Relaxed surfaces of Pt5SiCr (P4/mmm)

Miller indices refer to the conventional cell with roughly a = 3.9 Å, c = 6.8 Å. A slab's termination, or an adsorbate's site, needn't be the most stable one. Unless it was free, the lattice is the bulk crystal's, which may come from another functional.

A (001) slab (4 Cr, 20 Pt and 4 Si atoms, net moment 11.5 μB), relaxed in RPBE:
28
Lattice="5.6027 0 0 0 5.6027 0 0 0 28.2807" pbc="T T F"
Si 0 0 7.471
Pt 1.443 1.443 8.661
Pt 4.159 1.443 8.661
Pt 1.443 4.159 8.661
Pt 4.159 4.159 8.661
Pt 0 0 10.623
Cr 2.801 0 10.61
Cr 0 2.801 10.61
Pt 2.801 2.801 10.653
Pt 1.396 1.396 12.649
Pt 4.207 1.396 12.649
Pt 1.396 4.207 12.649
Pt 4.207 4.207 12.649
Si 2.801 2.801 14.128
Si 0 0 14.153
Pt 1.405 1.405 15.632
Pt 4.197 1.405 15.632
Pt 1.405 4.197 15.632
Pt 4.197 4.197 15.632
Pt 0 0 17.628
Cr 2.801 0 17.671
Cr 0 2.801 17.671
Pt 2.801 2.801 17.658
Pt 1.358 1.358 19.62
Pt 4.245 1.358 19.62
Pt 1.358 4.245 19.62
Pt 4.245 4.245 19.62
Si 2.801 2.801 20.81

A (001) slab with O added as an adsorbate (4 Cr, 1 O, 20 Pt and 4 Si atoms, net moment 11.4 μB), relaxed in RPBE with the first 23 atoms held:
29
Lattice="5.6027 0 0 0 5.6027 0 0 0 28.2807" pbc="T T F"
Si 0 0 6.221
Pt 1.443 1.443 7.411
Pt 4.159 1.443 7.411
Pt 1.443 4.159 7.411
Pt 4.159 4.159 7.411
Pt 0 0 9.373
Cr 2.801 0 9.36
Cr 0 2.801 9.36
Pt 2.801 2.801 9.403
Pt 1.396 1.396 11.399
Pt 4.207 1.396 11.399
Pt 1.396 4.207 11.399
Pt 4.207 4.207 11.399
Si 0 0 12.903
Si 2.801 2.801 12.878
Pt 1.405 1.405 14.382
Pt 4.197 1.405 14.382
Pt 1.405 4.197 14.382
Pt 4.197 4.197 14.382
Pt 0 0 16.378
Cr 2.801 0 16.421
Cr 0 2.801 16.421
Pt 2.801 2.801 16.408
Pt 1.379 1.379 18.338
Pt 4.223 1.379 18.338
Pt 1.38 4.223 18.338
Pt 4.223 4.223 18.338
Si 2.801 2.801 19.741
O 2.801 2.802 21.296

A (001) slab with CO added as an adsorbate (1 C, 4 Cr, 1 O, 20 Pt and 4 Si atoms, net moment 11.2 μB), relaxed in RPBE with the first 23 atoms held:
30
Lattice="5.6027 0 0 0 5.6027 0 0 0 28.2807" pbc="T T F"
Si 0 0 6.221
Pt 1.443 1.443 7.411
Pt 4.159 1.443 7.411
Pt 1.443 4.159 7.411
Pt 4.159 4.159 7.411
Pt 0 0 9.373
Cr 2.801 0 9.36
Cr 0 2.801 9.36
Pt 2.801 2.801 9.403
Pt 1.396 1.396 11.399
Pt 4.207 1.396 11.399
Pt 1.396 4.207 11.399
Pt 4.207 4.207 11.399
Si 0 0 12.903
Si 2.801 2.801 12.878
Pt 1.405 1.405 14.382
Pt 4.197 1.405 14.382
Pt 1.405 4.197 14.382
Pt 4.197 4.197 14.382
Pt 0 0 16.378
Cr 2.801 0 16.421
Cr 0 2.801 16.421
Pt 2.801 2.801 16.408
Pt 1.369 4.245 18.339
Pt 4.233 4.245 18.339
Pt 1.384 1.388 18.516
Pt 4.219 1.388 18.516
Si 2.801 2.935 19.668
C 0 0.979 19.962
O 0 0.75 21.118
